Relaxed structures: PbFI on MoTeS

In the stack, the two sheets are strained by up to about 3% to share a cell.

The stack (F16I16Mo15Pb16S15Te15), relaxed in r2SCAN+rVV10:
93
Lattice="11.9484 0 0 -0.2353 11.9461 0 0 0 27.0426" pbc="T T F"
Te 6.898 0.267 6.981
Te 3.697 1.062 6.99
Te 0.497 1.855 6.986
Te 9.24 2.656 6.982
Te 6.04 3.45 6.991
Te 2.843 4.241 6.986
Te 11.583 5.044 6.978
Te 8.382 5.84 6.99
Te 5.187 6.63 6.985
Te 1.977 7.434 6.975
Te 10.725 8.229 6.988
Te 7.526 9.023 6.986
Te 4.32 9.824 6.977
Te 1.12 10.618 6.988
Te 9.867 11.415 6.986
Mo 11.945 0.003 8.894
Mo 8.739 0.805 8.888
Mo 5.541 1.594 8.895
Mo 2.337 2.392 8.898
Mo 11.083 3.191 8.885
Mo 7.885 3.986 8.895
Mo 4.681 4.782 8.899
Mo 1.483 5.575 8.879
Mo 10.227 6.377 8.894
Mo 7.025 7.173 8.897
Mo 3.827 7.964 8.877
Mo 0.62 8.765 8.893
Mo 9.368 9.563 8.895
Mo 6.165 10.358 8.884
Mo 2.962 11.153 8.894
S 1.989 7.425 10.347
S 6.898 0.258 10.373
S 3.699 1.059 10.381
S 0.485 1.858 10.371
S 9.245 2.658 10.375
S 6.042 3.447 10.377
S 2.832 4.246 10.38
S 11.593 5.044 10.358
S 8.385 5.838 10.38
S 5.182 6.639 10.38
S 10.727 8.229 10.384
S 7.523 9.034 10.371
S 4.323 9.809 10.355
S 1.122 10.617 10.387
S 9.862 11.423 10.366
I 7.749 1.667 13.949
I 4.701 4.653 13.95
I 1.785 1.664 13.959
I 10.661 4.642 13.966
I 1.647 7.642 13.989
I 7.629 7.627 13.957
I 4.592 10.639 13.972
I 10.569 10.611 13.966
Pb 4.76 1.665 15.537
Pb 10.734 1.667 15.54
Pb 1.718 4.649 15.541
Pb 7.689 4.652 15.537
Pb 4.647 7.634 15.541
Pb 10.616 7.64 15.541
Pb 1.595 10.625 15.542
Pb 7.57 10.625 15.54
F 0.31 0.168 16.978
F 3.297 0.169 16.99
F 6.287 0.167 16.979
F 9.272 0.169 16.986
F 0.252 3.154 16.986
F 3.237 3.156 16.978
F 6.226 3.155 16.99
F 9.214 3.152 16.979
F 0.192 6.139 16.979
F 3.181 6.14 16.986
F 6.164 6.142 16.978
F 9.153 6.141 16.99
F 0.133 9.128 16.99
F 3.122 9.127 16.979
F 6.109 9.127 16.986
F 9.095 9.127 16.978
Pb 1.774 1.664 18.407
Pb 7.747 1.665 18.406
Pb 4.703 4.649 18.407
Pb 10.676 4.651 18.406
Pb 1.656 7.637 18.406
Pb 7.631 7.637 18.407
Pb 4.584 10.624 18.406
Pb 10.558 10.624 18.407
I 4.761 1.663 20.009
I 10.736 1.663 20.009
I 1.715 4.65 20.009
I 7.689 4.65 20.009
I 4.643 7.636 20.009
I 10.618 7.636 20.009
I 1.597 10.623 20.009
I 7.572 10.622 20.009
